Relaxed structures from a DFT study of a free-standing 0.63 nm thick (110) film of RuAl (Pm-3m); 3 atomic layers, with 7.9 F atoms/nm² adsorbed in an ordered layer on the top face

They can include metastable forms, forms that only their symmetry keeps from distorting, and reference structures, such as a clean host or a free molecule. Many lattices were held, and may come from another functional.

A film (3 Al, 1 F and 3 Ru atoms), relaxed in PBEsol:
7
Lattice="2.983 0 0 0 4.2186 0 0 0 19.2" pbc="T T F"
Al 1.28 2.077 7.547
Ru 2.772 4.187 7.482
Al 1.282 4.187 9.454
Ru 2.773 2.068 9.753
Ru 2.775 4.19 11.476
Al 1.285 2.067 11.918
F 2.781 2.368 13.151

A film (3 Al, 1 F and 3 Ru atoms), relaxed in PBEsol:
7
Lattice="2.983 0 0 0 4.2186 0 0 0 19.2" pbc="T T F"
Ru 0.007 0.004 7.47
Al 1.499 2.113 7.453
Ru 0.007 2.113 9.539
Al 1.498 0.004 9.576
Al 1.496 2.117 11.569
Ru 0.004 0.007 11.745
F 2.98 0.019 13.642

A film (3 Al, 1 F and 3 Ru atoms), relaxed in PBEsol:
7
Lattice="2.983 0 0 0 4.2186 0 0 0 19.2" pbc="T T F"
Ru 0.11 4.16 7.439
Al 1.602 2.051 7.505
Al 1.602 4.161 9.411
Ru 0.11 2.063 9.704
Ru 0.11 4.165 11.433
Al 1.602 2.07 11.865
F 0.11 1.768 13.1

A film (3 Al, 1 F and 3 Ru atoms), relaxed in r2SCAN:
7
Lattice="2.983 0 0 0 4.2186 0 0 0 19.2" pbc="T T F"
Al 1.602 2.011 7.54
Ru 0.11 4.121 7.451
Al 1.602 4.123 9.496
Ru 0.11 2.017 9.653
Ru 0.11 4.137 11.55
Al 1.602 2.032 11.742
F 0.11 1.998 13.024

A film (3 Al, 1 F and 3 Ru atoms), relaxed in PBEsol:
7
Lattice="2.983 0 0 0 4.2186 0 0 0 19.2" pbc="T T F"
Al 1.496 1.91 7.461
Ru 0.005 4.022 7.46
Al 1.496 4.006 9.511
Ru 0.005 1.901 9.573
Al 1.496 2.038 11.627
Ru 0.005 4.025 11.56
F 1.496 1.129 13.12

A film (3 Al, 1 F and 3 Ru atoms), relaxed in r2SCAN:
7
Lattice="2.983 0 0 0 4.2186 0 0 0 19.2" pbc="T T F"
Ru 0.005 3.994 7.442
Al 1.496 1.884 7.48
Al 1.496 3.973 9.529
Ru 0.005 1.865 9.565
Al 1.496 2.035 11.567
Ru 0.005 4.016 11.611
F 1.496 1.265 13.117

A film (3 Al, 1 F and 3 Ru atoms, net moment 1.1 μB), relaxed in r2SCAN:
7
Lattice="2.983 0 0 0 4.2186 0 0 0 19.2" pbc="T T F"
Ru 0.005 4.071 7.438
Al 1.496 1.957 7.476
Al 1.496 4.071 9.508
Ru 0.005 1.958 9.578
Al 1.496 1.984 11.588
Ru 0.005 3.979 11.655
F 1.496 1.013 13.068
